Relaxed structures from a DFT study of these cases:
- Fe (Im-3m)
- pseudomorphic Fe on bare TiC(100)

They can include metastable forms and reference structures, such as a clean host or a free molecule. Learned potentials proposed many of the starting structures, and made any amorphous part.

Whole layers (C4FeTi4, net moment 3.8 μB), relaxed in r2SCAN+rVV10 with the first 4 atoms held:
9
Lattice="2.5421 -1.6947 0 1.6947 2.5421 0 0 0 28.5" pbc="T T F"
Ti 0 0 2
C 2.118 0.424 2
C 0 0 4.16
Ti 2.118 0.424 4.16
Ti 0 0 6.291
C 2.118 0.424 6.328
Ti 2.118 0.424 8.405
C 0 0 8.498
Fe 0 0 10.416

Whole layers (C4FeTi4, net moment 3.4 μB), relaxed in r2SCAN+rVV10 with the first 4 atoms held:
9
Lattice="2.5421 -1.6947 0 1.6947 2.5421 0 0 0 28.5" pbc="T T F"
Ti 0 0 2
C 2.118 0.424 2
C 0 0 4.16
Ti 2.118 0.424 4.16
Ti 0 0 6.297
C 2.118 0.424 6.317
Ti 2.118 0.424 8.411
C 0 0 8.535
Fe 2.118 0.424 11.091

Whole layers (C4FeTi4, net moment 2.7 μB), relaxed in r2SCAN+rVV10 with the first 4 atoms held:
9
Lattice="2.5421 -1.6947 0 1.6947 2.5421 0 0 0 28.5" pbc="T T F"
Ti 0 0 2
C 2.118 0.424 2
C 0 0 4.16
Ti 2.118 0.424 4.16
Ti 0 0 6.276
C 2.119 0.424 6.319
Ti 2.118 0.424 8.391
C 0 0 8.748
Fe 2.966 1.694 10.315

Whole layers (C4FeTi4, net moment 3.2 μB), relaxed in PBEsol with the first 4 atoms held:
9
Lattice="2.5421 -1.6947 0 1.6947 2.5421 0 0 0 28.5" pbc="T T F"
Ti 0 0 2
C 2.118 0.424 2
C 0 0 4.16
Ti 2.118 0.424 4.16
Ti 0 0 6.274
C 2.118 0.424 6.3
Ti 2.118 0.424 8.37
C 0 0 8.45
Fe 0 0 10.299

Whole layers (C4FeTi4, net moment 3.2 μB), relaxed in rev-vdW-DF2 with the first 4 atoms held:
9
Lattice="2.5421 -1.6947 0 1.6947 2.5421 0 0 0 28.5" pbc="T T F"
Ti 0 0 2
C 2.118 0.424 2
C 0 0 4.16
Ti 2.118 0.424 4.16
Ti 0 0 6.292
C 2.118 0.424 6.32
Ti 2.118 0.424 8.403
C 0 0 8.492
Fe 0 0 10.369

Whole layers (C4FeTi4, net moment 3.4 μB), relaxed in RPBE with the first 4 atoms held:
9
Lattice="2.5421 -1.6947 0 1.6947 2.5421 0 0 0 28.5" pbc="T T F"
Ti 0 0 2
C 2.118 0.424 2
C 0 0 4.16
Ti 2.118 0.424 4.16
Ti 0 0 6.321
C 2.118 0.424 6.354
Ti 2.118 0.424 8.461
C 0 0 8.565
Fe 0 0 10.479

Whole layers (C4Fe2Ti4, net moment 5.6 μB), relaxed in r2SCAN+rVV10 with the first 4 atoms held:
10
Lattice="2.5421 -1.6947 0 1.6947 2.5421 0 0 0 28.5" pbc="T T F"
Ti 0 0 2
C 2.118 0.424 2
C 0 0 4.16
Ti 2.118 0.424 4.16
Ti 0 0 6.297
C 2.118 0.424 6.32
Ti 2.118 0.424 8.414
C 2.542 -1.695 8.483
Fe 2.542 -1.694 10.387
Fe 2.118 0.424 11.499

Whole layers (C4Fe2Ti4, net moment 6.1 μB), relaxed in r2SCAN+rVV10 with the first 4 atoms held:
10
Lattice="2.5421 -1.6947 0 1.6947 2.5421 0 0 0 28.5" pbc="T T F"
Ti 0 0 2
C 2.118 0.424 2
C 0 0 4.16
Ti 2.118 0.424 4.16
Ti 0 0 6.28
C 2.118 0.424 6.33
Ti 2.118 0.424 8.384
C 0 0 8.552
Fe 2.118 0.424 11.148
Fe 0 0 12.259

Whole layers (C4Fe2Ti4, net moment 4.7 μB), relaxed in PBEsol with the first 4 atoms held:
10
Lattice="2.5421 -1.6947 0 1.6947 2.5421 0 0 0 28.5" pbc="T T F"
Ti 0 0 2
C 2.118 0.424 2
C 0 0 4.16
Ti 2.118 0.424 4.16
Ti 0 0 6.28
C 2.118 0.424 6.291
C 0 0 8.432
Ti 2.118 0.424 8.381
Fe 0 0 10.277
Fe 2.118 0.424 11.311

Whole layers (C4Fe2Ti4, net moment 4.8 μB), relaxed in rev-vdW-DF2 with the first 4 atoms held:
10
Lattice="2.5421 -1.6947 0 1.6947 2.5421 0 0 0 28.5" pbc="T T F"
Ti 0 0 2
C 2.118 0.424 2
C 0 0 4.16
Ti 2.118 0.424 4.16
Ti 0 0 6.3
C 2.118 0.424 6.311
Ti 2.118 0.424 8.416
C 0 0 8.47
Fe 0 0 10.34
Fe 2.118 0.424 11.408

Whole layers (C4Fe2Ti4, net moment 5.1 μB), relaxed in RPBE with the first 4 atoms held:
10
Lattice="2.5421 -1.6947 0 1.6947 2.5421 0 0 0 28.5" pbc="T T F"
Ti 0 0 2
C 2.118 0.424 2
C 0 0 4.16
Ti 2.118 0.424 4.16
Ti 0 0 6.329
C 2.118 0.424 6.345
C 0 0 8.544
Ti 2.118 0.424 8.471
Fe 0 0 10.447
Fe 2.118 0.424 11.591

Whole layers (C4Fe3Ti4, net moment 8.4 μB), relaxed in r2SCAN+rVV10 with the first 4 atoms held:
11
Lattice="2.5421 -1.6947 0 1.6947 2.5421 0 0 0 28.5" pbc="T T F"
Ti 0 0 2
C 2.118 0.424 2
C 0 0 4.16
Ti 2.118 0.424 4.16
Ti 0 0 6.296
C 2.118 0.424 6.323
Ti 2.118 0.424 8.416
C 0 0 8.479
Fe 0 0 10.387
Fe 2.118 0.424 11.662
Fe 0 0 12.877

Whole layers (C4Fe3Ti4, net moment 8.9 μB), relaxed in r2SCAN+rVV10 with the first 4 atoms held:
11
Lattice="2.5421 -1.6947 0 1.6947 2.5421 0 0 0 28.5" pbc="T T F"
Ti 0 0 2
C 2.118 0.424 2
C 0 0 4.16
Ti 2.118 0.424 4.16
C 2.118 0.423 6.318
Ti 1.694 2.541 6.281
Ti 2.118 0.423 8.379
C 1.694 2.541 8.688
Fe 2.965 1.694 10.421
Fe 0.847 1.27 11.779
Fe 1.271 -0.847 12.971

Whole layers (C4Fe3Ti4, net moment 7.2 μB), relaxed in PBEsol with the first 4 atoms held:
11
Lattice="2.5421 -1.6947 0 1.6947 2.5421 0 0 0 28.5" pbc="T T F"
Ti 0 0 2
C 2.118 0.424 2
C 0 0 4.16
Ti 2.118 0.424 4.16
Ti 0 0 6.279
C 2.118 0.424 6.293
C 0 0 8.42
Ti 2.118 0.424 8.387
Fe 0 0 10.272
Fe 2.118 0.424 11.47
Fe 0 0 12.644

Whole layers (C4Fe3Ti4, net moment 7.3 μB), relaxed in rev-vdW-DF2 with the first 4 atoms held:
11
Lattice="2.5421 -1.6947 0 1.6947 2.5421 0 0 0 28.5" pbc="T T F"
Ti 0 0 2
C 2.118 0.424 2
C 0 0 4.16
Ti 2.118 0.424 4.16
Ti 0 0 6.297
C 2.118 0.424 6.313
Ti 2.118 0.424 8.421
C 0 0 8.461
Fe 0 0 10.334
Fe 2.118 0.424 11.554
Fe 0 0 12.756

Whole layers (C4Fe3Ti4, net moment 7.6 μB), relaxed in RPBE with the first 4 atoms held:
11
Lattice="2.5421 -1.6947 0 1.6947 2.5421 0 0 0 28.5" pbc="T T F"
Ti 0 0 2
C 2.118 0.424 2
C 0 0 4.16
Ti 2.118 0.424 4.16
Ti 0 0 6.325
C 2.118 0.424 6.347
C 0 0 8.538
Ti 2.118 0.424 8.471
Fe 0 0 10.441
Fe 2.118 0.424 11.721
Fe 0 0 12.958
